Relaxed structures: amorphous Al55Lu30Si9Hf6 oxide

A learned potential made each cell by melting and quenching, and DFT then relaxed it at 0 K.

A cell of the glass, with its volume free (Al22Hf2Lu12O63Si4), relaxed in r2SCAN+rVV10:
103
Lattice="10.8522 0 0 0 10.8522 0 0 0 10.8522" pbc="T T T"
O 4.514 9.704 0.308
Al 2.88 10.623 0.258
Lu 10.826 2.226 0.571
O 6.615 0.78 0.682
O 2.406 5.523 0.731
O 1.184 9.799 0.788
O 8.716 5.882 1.173
Al 7.942 4.257 1.339
O 9.129 0.05 1.422
O 4.315 7.173 1.476
O 3.173 0.874 1.606
Al 5.146 8.647 1.569
Lu 4.979 2.158 1.656
Lu 0.203 5.377 1.702
O 6.889 8.731 1.677
O 9.297 3.244 1.868
Al 10.75 10.275 1.885
O 6.381 3.911 2.036
Si 3.045 6.37 1.982
O 0.431 1.045 2.362
O 1.667 7.044 2.555
Lu 7.338 10.719 2.572
Lu 8.496 7.506 2.725
O 1.156 3.659 2.841
O 10.295 8.871 2.801
O 3.864 3.054 3.255
O 3.544 5.507 3.26
O 4.77 9.195 3.274
O 5.912 1.179 3.449
Lu 2.292 1.432 3.507
O 10.165 6.305 3.462
Lu 10.148 2.415 3.745
Al 0.769 8.092 3.664
Lu 5.421 4.518 3.826
O 1.991 9.432 3.774
Al 2.448 4.224 3.993
O 7.914 9.181 4.112
Si 3.493 9.504 4.297
O 7.029 6.512 4.352
O 8.424 1.077 4.559
O 7.499 3.927 4.625
O 3.723 0.199 4.807
O 0.593 1.234 5.022
Lu 6.08 8.326 5.024
Al 5.359 0.81 5.076
O 10.389 3.995 5.053
Al 10.734 5.828 5.051
O 1.651 5.459 5.195
O 2.471 3.027 5.323
Al 7.576 2.406 5.438
O 0.28 7.703 5.361
Al 8.227 10.357 5.381
O 3.911 8.46 5.465
Al 7.733 5.399 5.57
O 4.474 4.64 5.808
O 6.46 10.423 5.777
O 5.888 2.229 6.014
O 9.321 5.737 6.25
Al 1.431 2.051 6.303
O 9.189 9.578 6.599
Al 9.914 3.96 6.747
O 8.663 2.643 6.784
Al 10.689 8.572 6.804
Hf 2.693 4.931 6.882
Al 5.295 3.629 7.046
O 6.712 5.072 7.001
O 5.889 7.847 7.205
Al 4.074 8.165 7.229
O 0.687 3.303 7.335
O 2.357 1.06 7.36
O 3.432 6.615 7.425
O 1.097 9.516 7.581
O 3.787 9.73 7.868
O 3.702 3.439 7.968
Si 2.374 10.476 8.015
Al 6.293 6.372 8.145
O 10.214 7.762 8.321
Lu 8.183 8.899 8.445
O 9.668 4.314 8.509
O 6.089 3.087 8.61
O 1.61 5.264 8.75
Lu 8.199 2.781 8.862
Al 0.637 3.843 9.096
O 7.647 6.977 9.056
O 5.342 5.564 9.352
O 7.061 10.52 9.368
Al 3.394 2.537 9.485
O 1.926 10.598 9.582
O 2.37 7.94 9.666
Lu 9.408 6.062 9.808
Hf 0.633 8.875 9.788
O 4.154 0.997 9.921
O 1.671 2.609 9.921
Si 5.768 4.126 9.885
O 9.448 9.576 10.033
O 9.313 1.512 10.051
Al 1.911 6.352 10.097
Al 5.566 0.019 10.261
O 7.342 4.09 10.474
Al 8.417 0.085 10.624
O 4.541 3.43 10.684
O 10.715 4.264 10.698
O 0.267 6.967 10.759

A cell of the glass, with its volume free (Al22Hf3Lu12O63Si3), relaxed in r2SCAN+rVV10:
103
Lattice="10.8337 0 0 0 10.8337 0 0 0 10.8337" pbc="T T T"
O 8.446 1.899 0.002
Al 0.589 3.768 0.204
Lu 1.735 6.779 0.163
O 9.762 4.365 0.319
O 0.826 2.039 0.596
Hf 9.093 6.494 0.615
Al 8.247 3.482 0.721
Al 8.391 0.368 0.778
O 1.85 4.731 0.942
O 7.02 6.251 0.962
O 1.458 8.853 0.963
Al 5.301 6.978 1.108
O 10.081 10.68 1.133
O 3.49 7.093 1.39
O 8.716 8.346 1.361
O 5.238 1.885 1.597
O 5.753 8.743 1.567
O 0.049 6.67 1.756
O 7.178 0.016 2.088
O 7.257 3.732 2.147
O 2.163 0.389 2.187
Al 0.377 1.14 2.165
Lu 3.221 9.25 2.226
Al 7.354 8.82 2.407
Lu 10.618 8.739 2.503
Lu 3.195 5.087 2.628
O 5.268 5.837 2.607
Si 5.906 0.964 2.702
Al 7.064 5.53 2.654
O 8.884 5.487 2.656
O 9.345 1.767 2.816
O 4.644 0.112 3.339
Al 2.825 1.496 3.428
O 1.152 2.359 3.371
Al 10.507 5.906 3.413
O 7.214 7.366 3.554
O 8.474 9.458 3.697
O 10.744 10.761 3.678
Al 8.998 0.306 3.779
O 1.49 5.897 3.768
O 3.568 3.105 3.896
O 1.571 8.773 3.93
O 6.718 1.592 3.986
Lu 8.363 3.412 3.956
O 3.891 8.199 4.129
O 10.061 7.416 4.224
O 10.212 4.459 4.525
O 6.84 4.965 4.687
Al 2.388 7.207 4.663
Al 8.519 7.959 4.716
O 3.669 5.687 4.804
Lu 5.461 6.829 4.776
Al 1.141 10.259 4.794
O 2.506 0.512 4.892
Hf 0.801 3.279 5.109
Al 3.756 4.041 5.405
Lu 4.28 10.079 5.373
O 8.576 0.431 5.497
O 6.049 8.877 5.553
Al 6.974 1.228 5.705
O 7.581 2.781 6.159
O 10.602 2.152 6.252
O 2.278 3.821 6.348
Al 6.633 4.285 6.331
O 2.241 7.53 6.376
O 5.55 0.636 6.465
O 8.249 7.958 6.456
O 0.437 10.325 6.451
Al 9.88 0.649 6.692
O 4.923 3.982 6.679
Si 6.708 8.284 6.918
O 5.895 6.904 7.161
O 3.308 10.368 7.325
O 10.78 6.749 7.483
O 7.475 4.704 7.762
Si 1.469 7.201 7.752
Al 1.657 10.15 7.76
O 8.833 0.782 8.1
O 6.649 9.424 8.096
Hf 4.714 0.542 8.435
Lu 3.018 4.222 8.422
Lu 8.04 2.82 8.61
Al 9.622 7.385 8.6
O 1.49 8.635 8.608
O 9.505 9.153 8.684
O 2.215 6.179 8.792
Al 8.11 10.155 8.765
O 6.185 1.821 8.883
O 1.117 0.347 9.09
Lu 6.358 5.841 9.229
O 3.443 1.967 9.314
O 1.205 3.424 9.378
O 8.307 6.705 9.504
Al 1.709 1.791 9.853
O 4.529 4.668 9.853
O 4.734 10.368 10.096
O 10.595 7.336 10.171
O 5.429 7.579 10.211
O 7.151 3.981 10.26
Lu 0.159 9.56 10.253
O 7.525 10.141 10.431
Lu 5.33 2.866 10.568
Al 5.931 9.216 10.573

A cell of the glass, with its volume free (Al22Hf2Lu12O63Si4), relaxed in r2SCAN+rVV10:
103
Lattice="10.8539 0 0 0 10.8539 0 0 0 10.8539" pbc="T T T"
O 10.717 0.216 0.239
O 2.378 7.062 0.219
O 8.569 4.623 0.438
Hf 4.696 10.809 0.427
Al 4.267 3.295 0.502
O 5.961 3.808 0.575
O 1.136 2.798 0.67
O 5.265 9.017 0.674
Al 5.816 5.575 0.797
Al 1.43 10.617 0.843
O 10.069 7.359 0.88
O 7.048 6.815 1.009
Hf 7.894 2.844 1.081
O 7.56 0.991 1.905
Al 3.016 6.857 1.875
O 2.559 0.482 1.978
O 9.749 2.358 2.048
Si 0.306 3.163 1.992
O 4.507 5.837 1.968
O 0.75 9.464 2.03
O 10.72 4.739 2.106
Lu 8.753 5.98 2.077
O 5.111 0.747 2.244
O 3.878 3.169 2.256
Al 10.406 8.236 2.343
Lu 9.561 0.217 2.469
O 7.656 4.044 2.773
Al 3.662 1.53 2.855
O 3.159 8.243 2.937
O 8.928 9.011 2.873
O 2.329 5.617 2.996
O 1.171 2.898 3.348
Al 3.873 4.669 3.335
Al 6.608 0.763 3.414
Al 0.678 5.393 3.512
O 10.729 6.989 3.548
Lu 1.966 10.108 3.785
Si 6.783 3.802 4.088
O 5.599 4.923 4.142
O 0.104 0.201 4.179
O 8.009 6.535 4.167
O 8.276 0.4 4.347
O 6.209 2.297 4.278
O 3.072 1.135 4.471
Al 3.969 7.904 4.455
O 5.922 10.468 4.586
O 5.677 7.836 4.692
Lu 7.629 9.034 4.687
Al 2.055 2.579 4.815
O 3.232 3.876 4.861
O 10.682 4.732 4.926
Al 6.517 6.396 5.198
O 7.767 3.931 5.395
O 3.195 9.25 5.359
Al 9.778 0.296 5.487
O 3.386 6.592 5.486
Lu 9.743 6.673 5.627
Al 9.581 3.666 5.813
O 9.375 1.948 6.144
O 9.286 9.488 6.053
O 1.201 2.387 6.312
O 0.534 7.888 6.284
Lu 4.7 10.513 6.326
Lu 7.114 1.781 6.493
O 7.678 7.325 6.481
O 5.898 5.42 6.616
Lu 3.841 4.867 6.693
Lu 2.508 7.853 6.982
O 0.233 10.843 6.961
O 4.963 1.633 7.149
O 9.273 4.907 7.058
Al 7.389 4.839 7.317
Al 10.55 9.085 7.34
O 6.768 10.507 7.329
Si 0.977 1.328 7.48
O 7.393 3.224 7.984
O 3.851 9.327 7.998
O 2.441 0.799 8.144
O 3.06 3.436 8.123
Al 7.996 7.441 8.217
O 2.929 6.22 8.31
O 9.67 7.899 8.401
Al 3.898 1.98 8.467
O 1.147 8.973 8.633
O 0.177 1.957 8.772
O 7.645 5.845 8.807
Al 2.54 9.996 8.888
Si 7.197 10.29 8.89
O 8.764 10.692 9.012
Lu 9.08 4.236 9.311
O 7.075 8.619 9.262
O 0.163 5.197 9.507
Lu 1.563 3.689 9.688
Al 9.839 0.978 9.796
O 6.164 0.159 9.907
Al 3.473 6.183 9.96
Lu 0.315 7.244 9.976
O 5.16 6.527 10.239
O 4.092 1.883 10.271
O 8.789 2.263 10.255
O 3.324 4.55 10.613
O 2.761 10.248 10.577
Al 6.238 7.878 10.699

A cell of the glass, with its volume free (Al22Hf3Lu12O63Si3), relaxed in r2SCAN+rVV10:
103
Lattice="10.8142 0 0 0 10.8142 0 0 0 10.8142" pbc="T T T"
O 9.19 2.19 0
Al 9.225 5.622 0.056
O 0.276 8.404 0.113
O 8.025 6.855 0.234
O 6.398 2.928 0.338
O 5.451 7.998 0.264
Lu 5.473 0.889 0.358
Lu 1.405 5.009 0.422
Al 10.459 9.99 0.403
O 0.901 2.64 0.67
O 8.568 9.508 0.696
Hf 4.801 4.009 0.873
O 3.909 2.151 0.997
Al 1.709 8.002 0.991
Al 10.057 2.924 1.289
O 10.083 4.671 1.257
O 4.154 5.91 1.286
Al 8.231 7.984 1.594
Al 2.322 2.318 1.711
O 1.436 6.558 1.93
Al 5.357 8.566 1.868
O 5.841 10.305 1.932
O 10.695 10.715 2.003
O 2.124 9.161 2.199
O 2.331 3.995 2.396
O 9.352 7.084 2.494
O 6.833 8.038 2.711
O 9.637 2.396 2.908
O 5.296 4.065 2.898
O 2.169 1.288 3.041
Al 0.075 6.685 3.001
Al 1.383 10.551 3.144
O 4.289 8.107 3.193
Si 6.663 0.034 3.285
Al 9.708 0.622 3.278
O 6.357 1.593 3.253
Lu 4.118 5.814 3.435
O 8.225 10.585 3.377
Al 2.485 8.307 3.835
O 0.322 5.171 3.979
Al 6.195 3.105 4.072
Al 1.731 3.997 4.054
O 0.641 7.938 4.099
Al 6.228 8.159 4.399
O 0.147 0.3 4.46
O 7.59 4.138 4.505
O 5.942 9.991 4.505
Hf 9.588 3.709 4.574
O 2.42 9.904 4.567
O 2.732 6.824 4.844
O 5.598 6.556 4.896
O 0.701 2.944 5.017
O 3.215 4.253 4.991
Al 1.129 1.296 5.545
O 7.649 8.034 5.524
O 8.991 2.096 5.602
Lu 4.105 10.61 5.552
O 5.472 2.484 5.653
Lu 0.67 6.678 5.813
Lu 7.417 5.851 5.941
O 2.826 1.544 5.979
Al 3.813 2.987 6.045
O 9.654 5.104 6.105
O 4.203 8.718 6.498
Lu 3.975 6.658 6.695
Si 9.46 1.309 6.932
O 8.475 10.809 6.986
O 0.23 1.047 7.093
O 10.55 8.185 7.131
Hf 8.647 8.654 7.128
Lu 6.617 1.234 7.447
O 5.864 5.567 7.365
O 1.945 6.463 7.503
O 4.992 0.01 7.593
O 3.834 3.694 7.707
O 8.336 6.707 7.774
O 9.077 2.333 8.178
Lu 9.869 4.651 8.22
Al 4.254 9.293 8.241
O 6.466 3.016 8.533
Al 5.363 4.327 8.458
O 2.433 9.588 8.513
O 0.856 3.598 8.701
O 4.614 7.606 8.769
O 7.52 8.99 8.794
Al 2.562 3.252 8.88
Lu 1.007 7.809 8.894
O 2.473 1.506 9.014
Lu 6.796 6.967 9.295
Lu 0.138 1.62 9.499
O 9.839 10.539 9.585
Si 2.59 10.81 9.623
O 7.122 0.796 9.684
O 8.363 4.508 9.753
O 10.649 5.979 9.792
Al 7.724 2.766 9.905
O 5.325 5.308 9.949
Al 8.155 10.19 9.916
O 4.104 10.439 10.094
O 3.113 4.084 10.307
Al 4.266 6.81 10.488
O 2.525 7.175 10.457
O 1.337 -0.001 10.638

A cell of the glass, with its volume free (Al22Hf2Lu12O63Si4), relaxed in r2SCAN+rVV10:
103
Lattice="10.8308 0 0 0 10.8308 0 0 0 10.8308" pbc="T T T"
O 2.73 3.186 0.16
Al 0.462 7.296 0.398
O 9.857 6.239 0.452
O 7.419 0.698 0.571
O 2.879 9.2 0.723
O 5.085 3.904 0.926
Al 6.626 4.715 0.958
O 8.386 9.052 1.061
O 3.849 0.709 1.342
O 0.364 3.407 1.346
Al 10.132 9.627 1.273
O 1.778 6.533 1.383
O 6.796 6.358 1.573
Al 7.113 10.173 1.683
Lu 8.884 1.904 1.88
O 4.224 6.789 1.882
O 5.683 9.138 1.887
O 10.559 0.351 1.995
O 7.649 3.783 2.013
Lu 8.839 6.919 2.231
O 10.666 8.211 2.161
Lu 4.006 2.592 2.256
Si 2.847 6.186 2.529
Hf 3.781 9.914 2.465
Al 5.824 7.459 2.616
O 2.783 4.543 2.776
Al 1.279 3.584 2.856
O 1.968 1.986 2.966
O 7.894 0.009 3.088
Al 1.012 0.526 3.269
O 1.908 9.857 3.308
O 7.56 8.033 3.63
O 5.63 2.628 3.689
Al 7.136 3.539 3.687
O 10.057 6.149 3.747
O 4.545 0.158 3.893
O 8.599 2.557 4.02
O 2.538 6.881 3.953
O 0.396 3.884 4.327
O 5.227 7.479 4.28
Lu 0.709 8.096 4.275
Al 8.22 9.594 4.271
O 6.876 4.956 4.613
O 0.244 0.938 4.814
O 9.849 9.381 4.839
Al 5.048 1.453 4.877
Si 10.524 5.246 4.979
Al 6.657 7.752 5.388
Hf 9.871 2.347 5.539
Lu 3.84 6.415 5.719
O 7.153 9.486 5.68
O 3.687 2.115 5.783
O 9.347 4.427 5.824
O 0.558 6.275 5.86
Al 7.744 5.187 6.065
O 1.277 9.4 6.06
Al 10.631 10.443 6.1
O 6.101 1.18 6.239
O 8.19 6.901 6.165
O 8.931 0.695 6.291
Al 2.438 3.022 6.584
O 2.891 4.688 6.678
O 5.666 6.985 6.713
Al 7.337 0.063 6.761
O 0.631 2.921 6.825
O 2.767 7.403 7.235
Al 2.478 9.124 7.302
O 4.175 9.807 7.299
O 7.026 4.554 7.512
Al 9.147 7.19 7.634
O 0.204 0.442 7.709
Lu 4.584 1.428 7.779
Lu 1.39 5.815 7.916
O 9.773 8.808 7.968
O 2.594 2.061 8.149
O 10.07 5.807 8.146
O 6.746 9.965 8.244
Al 0.84 1.958 8.381
O 7.395 1.832 8.565
Lu 5.998 6.29 8.648
Si 5.161 9.6 8.596
Al 6.742 3.412 8.786
O 1.841 9.679 8.858
O 5.035 3.109 9.013
O 7.933 7.102 8.96
Al 0.016 9.912 8.954
O 0.605 3.74 9.42
O 5.136 8.224 9.436
O 4.674 0.052 9.49
O 9.365 10.805 9.637
O 4.173 5.588 9.673
Lu 8.191 9.029 9.699
O 1.436 6.878 9.776
Al 8.305 1.3 9.946
Lu 9.412 4.788 9.883
O 7.138 4.611 10.081
O 0.962 1.43 10.21
Al 4.146 3.964 10.261
Lu 2.752 0.11 10.413
O 9.106 2.679 10.637
Lu 3.339 7.351 10.604
O 10.735 8.962 10.573
Si 1.114 2.972 10.788

A cell of the glass, with its volume free (Al22Hf2Lu12O63Si4), relaxed in r2SCAN+rVV10:
103
Lattice="10.7508 0 0 0 10.7508 0 0 0 10.7508" pbc="T T T"
O 8.828 4.244 0.177
O 9.906 1.383 0.406
Si 3.26 7.956 0.392
O 10.55 9.168 0.419
O 7.436 6.291 0.475
Al 6.305 7.623 0.465
O 2.765 2.881 0.635
O 1.996 0.326 0.723
O 4.6 7.015 0.735
Al 5.66 1.796 0.837
O 7.369 1.699 1.223
Lu 4.218 4.622 1.182
Lu 7.121 4.221 1.405
O 0.487 4.032 1.47
Al 8.884 1.147 1.872
O 3.056 8.537 1.946
O 6.465 8.61 1.937
Lu 9.909 5.644 2.045
O 0.68 7.118 2.041
Al 10.409 8.697 2.109
Al 1.779 3.117 2.162
O 5.345 2.961 2.271
O 4.739 0.633 2.377
O 9.113 10.212 2.437
O 9.032 7.67 2.575
O 5.625 5.542 2.675
Lu 2.639 10.603 2.692
O 2.851 4.352 2.792
Al 7.894 8.94 2.888
Lu 4.96 7.522 3.142
O 1.792 1.777 3.291
Al 1.707 7.669 3.316
O 0.864 9.381 3.282
Si 5.196 1.809 3.435
O 9.348 1.884 3.434
O 7.764 4.355 3.361
O 3.106 6.761 3.871
O 10.094 4.863 4.018
O 6.574 1.577 4.249
Al 3.123 5.073 4.364
Al 6.355 5.114 4.357
O 4.111 2.133 4.584
O 7.766 9.471 4.558
Lu 9.729 0.053 4.683
O 0.704 7.119 4.715
Hf 8.878 3.391 4.754
O 6.726 6.841 4.82
O 4.917 8.7 4.909
Al 2.329 1.66 5.026
O 4.707 4.587 5.045
O 2.82 10.634 5.078
O 1.819 4.575 5.41
Al 0.266 5.374 5.416
Al 6.603 8.571 5.558
O 0.638 1.323 5.753
O 7.325 4.346 5.775
Al 6.634 1.109 5.937
Al 4.164 9.882 5.918
Si 0.413 7.885 6.128
O 10.441 9.332 6.099
O 8.409 1.224 6.206
Al 4.418 3.217 6.267
O 10.033 4.045 6.328
O 5.813 10.385 6.444
O 2.872 2.367 6.609
Lu 8.163 6.124 6.655
O 10.281 6.612 6.682
O 1.815 8.185 6.837
O 5.804 2.274 6.958
O 7.317 8.069 7.092
Lu 1.369 10.526 7.161
Lu 0.976 3.142 7.332
O 3.562 9.768 7.579
O 4.548 4.376 7.714
Al 8.667 0.941 7.981
O 1.911 4.947 8.128
O 3.772 6.927 8.151
O 10.306 0.519 8.354
Si 3.464 5.38 8.422
Al 2.749 8.331 8.43
O 7.573 10.453 8.538
Lu 6.491 3.639 8.572
O 7.772 5.365 8.57
Al 7.804 8.711 8.652
O 8.246 2.371 8.906
Lu 5.279 10.197 8.89
O 1.987 1.046 9.021
O 1.078 9.105 9.001
O 9.139 7.763 9.236
O 0.174 3.276 9.324
O 6.417 8.533 9.749
O 3.498 5.054 10.019
Al 8.674 5.989 9.956
Al 0.149 7.848 10.008
O 3.676 9.02 9.989
Al 9.465 2.818 10.126
Hf 0.458 0.084 10.153
O 4.711 0.997 10.303
Lu 1.306 4.775 10.317
Al 2.971 1.402 10.434
O 1.968 7.222 10.45
O 10.389 6.174 10.476
O 5.759 3.445 10.629
